Relaxed surfaces of Ca3Mg6SnSi3Ge (P63)

Miller indices refer to the conventional cell with roughly a = 7.5 Å, c = 13.2 Å. A slab's termination, or an adsorbate's site, needn't be the most stable one. Unless it was free, the lattice is the bulk crystal's, which may come from another functional.

A (11-21) slab (18 Ca, 6 Ge, 36 Mg, 18 Si and 6 Sn atoms), relaxed in r2SCAN with the first 33 atoms held:
84
Lattice="12.7821 0 0 6.391 13.8231 0 0 0 26.6586" pbc="T T F"
Mg 10.218 5.594 11.271
Mg 12.226 12.494 11.313
Si 12.782 3.283 11.5
Si 8.521 3.428 11.54
Mg 14.803 10.42 11.618
Mg 17.166 12.294 12.037
Ge 4.261 5.483 12.109
Si 12.782 5.622 12.148
Mg 6.932 10.22 12.338
Mg 2.562 3.294 12.39
Mg 10.22 10.169 12.521
Mg 5.85 3.244 12.572
Sn 8.521 7.662 12.713
Ca 7.911 0.687 12.937
Ca 0.636 0.675 12.98
Ca 14.938 7.525 13.204
Mg 10.761 3.044 13.293
Si 12.782 9.702 13.278
Si 17.043 9.847 13.318
Mg 8.399 4.867 13.898
Ge 8.521 11.902 13.887
Si 12.782 12.041 13.926
Ca 4.235 0.393 13.999
Ca 5.755 7.242 14.223
Ca 11.262 7.23 14.266
Sn 10.652 0.258 14.491
Mg 13.339 4.666 14.622
Mg 15.346 11.566 14.664
Mg 3.827 4.609 14.827
Mg 5.835 11.509 14.869
Si 6.391 2.298 15.056
Si 2.13 2.443 15.096
Mg 8.412 9.435 15.174
Mg 13.405 6.719 7.756
Mg 3.88 6.386 7.968
Si 2.061 4.451 8.096
Si 6.393 4.424 8.383
Mg 8.92 4.873 8.459
Si 6.527 6.688 8.538
Ge 10.811 6.566 8.601
Sn 15.018 8.707 9.05
Mg 13.247 11.021 8.984
Mg 16.525 11.216 9.106
Mg 12.341 4.489 9.185
Ca 8.702 8.705 9.338
Ca 1.56 1.755 9.352
Ca 6.977 1.715 9.465
Mg 4.175 3.809 9.693
Si 6.265 10.939 9.848
Si 10.76 10.767 9.903
Ge 14.855 12.948 10.306
Si 6.37 13.207 10.317
Ca 10.58 1.445 10.373
Mg 14.844 5.867 10.407
Ca 12.17 8.229 10.638
Ca 4.945 8.341 10.61
Mg 8.945 12.473 10.85
Sn 4.255 1.209 10.973
Mg 6.893 5.607 11.052
Mg 10.757 11.337 15.549
Ge 10.613 4.575 15.664
Mg 8.943 2.493 15.868
Mg 13.295 9.278 15.911
Si 6.305 4.528 15.976
Mg 16.653 9.256 16.077
Mg 12.101 2.336 16.268
Sn 14.781 6.656 16.401
Ca 7.952 13.528 16.512
Ca 13.385 13.468 16.475
Ca 8.489 6.525 16.753
Mg 4.424 2.107 16.867
Si 6.381 8.614 16.863
Si 10.666 8.865 16.951
Mg 1.834 3.825 17.359
Ge 14.852 10.973 17.412
Si 6.525 10.963 17.487
Ca 17.072 12.847 17.604
Ca 12.016 6.249 17.677
Ca 4.821 6.269 17.819
Sn 10.67 13.207 18.018
Mg 9.088 10.771 18.101
Mg 12.243 10.825 18.232
Mg 15.11 8.603 18.615
Mg 5.03 9.484 19.072

A (10-14) slab (24 Ca, 8 Ge, 48 Mg, 24 Si and 8 Sn atoms), relaxed in r2SCAN with the first 53 atoms held:
112
Lattice="7.3797 0 0 0 28.8269 0 0 0 28.9017" pbc="T T F"
Sn 3.69 17.143 11.743
Si 3.69 12.386 11.835
Ca 6.87 17.119 11.754
Si 3.69 21.969 11.785
Si 3.69 26.8 11.835
Mg 5.588 7.504 11.922
Mg 1.05 11.772 11.861
Mg 5.492 10.486 12.531
Si 0 5.597 12.636
Mg 2.646 6.192 12.606
Si 0 20.01 12.636
Sn 0 0.84 12.727
Ca 4.2 0.863 12.715
Ge 0 24.844 12.692
Mg 2.852 24.405 12.789
Ca 2.078 14.712 13.009
Mg 4.734 19.645 13.106
Mg 0.838 8.872 13.372
Ca 5.812 13.928 13.417
Mg 5.578 22.792 13.629
Ge 3.69 8.541 13.676
Si 3.69 3.777 13.754
Mg 1.792 18.333 13.79
Mg 6.525 3.44 14.04
Ca 1.568 27.213 14.005
Mg 2.639 21.505 14.3
Ca 5.302 26.43 14.413
Mg 4.544 16.73 14.626
Sn 0 11.475 14.696
Ca 3.18 11.452 14.707
Si 0 16.302 14.739
Mg 4.74 6.105 14.814
Si 0 6.718 14.788
Si 0 21.132 14.788
Mg 1.898 1.836 14.876
Mg 1.802 4.818 15.485
Mg 6.336 0.524 15.559
Si 3.69 14.343 15.589
Ge 3.69 19.176 15.645
Si 3.69 28.756 15.589
Mg 6.542 18.738 15.742
Ca 0.51 24.022 15.668
Sn 3.69 23.999 15.681
Ca 5.768 9.044 15.962
Mg 1.044 13.978 16.06
Mg 4.528 3.204 16.326
Ca 2.122 8.26 16.37
Ge 0 2.874 16.63
Mg 1.888 17.124 16.583
Mg 5.482 12.665 16.743
Si 0 26.937 16.708
Ca 5.257 21.545 16.958
Mg 2.836 26.599 16.994
Ca 6.108 25.413 7.798
Mg 1.533 1.282 8.383
Ca 5.112 9.141 8.728
Sn 0.001 22.679 8.715
Ca 3.121 22.95 8.925
Si 0.013 27.774 8.863
Mg 4.525 28.083 9.072
Mg 1.864 13.456 9.357
Si 3.624 11.587 9.482
Si 3.8 25.639 9.688
Ge 3.683 1.665 9.802
Sn 3.707 6.627 9.754
Mg 6.418 1.3 9.933
Ca 0.57 6.689 9.883
Mg 6.16 12.004 9.966
Mg 1.154 25.43 10.058
Ca 5.782 20.509 10.222
Mg 4.624 14.602 10.507
Si 7.305 9.506 10.747
Ca 2.143 19.695 10.653
Ge 7.305 14.239 10.814
Mg 5.597 23.971 10.812
Mg 1.86 28.501 10.778
Mg 2.736 9.253 10.944
Ca 5.151 4.16 11.044
Ca 1.657 3.286 11.414
Mg 6.367 27.156 11.357
Mg 0.815 22.446 11.65
Mg 0.9 11.103 17.374
Mg 6.26 15.834 17.424
Ca 1.61 20.704 17.386
Mg 1.215 0.376 17.493
Ca 6.85 5.794 17.588
Si 3.764 1.064 17.737
Sn 3.655 5.866 17.738
Mg 5.58 24.996 17.734
Si 3.64 15.496 17.778
Si 3.664 10.603 17.86
Si 7.306 8.749 18.37
Mg 2.823 13.076 18.428
Si 0.069 23.116 18.447
Mg 2.797 23.535 18.387
Mg 5.27 27.876 18.397
Ge 0.017 13.412 18.592
Ca 4.191 18.416 18.631
Ca 2.221 3.277 18.675
Sn 0.016 18.382 18.737
Mg 4.791 8.232 19.121
Mg 0.967 25.587 19.327
Mg 5.94 11.18 19.388
Si 3.842 21.274 19.507
Ge 3.702 25.928 19.501
Ca 1.344 15.745 19.68
Mg 1.954 9.666 19.834
Mg 6.439 21.018 19.998
Mg 4.875 23.655 20.471
Si 6.909 9.055 20.702
Si 0.016 23.488 20.923
Mg 1.916 21.82 21.006
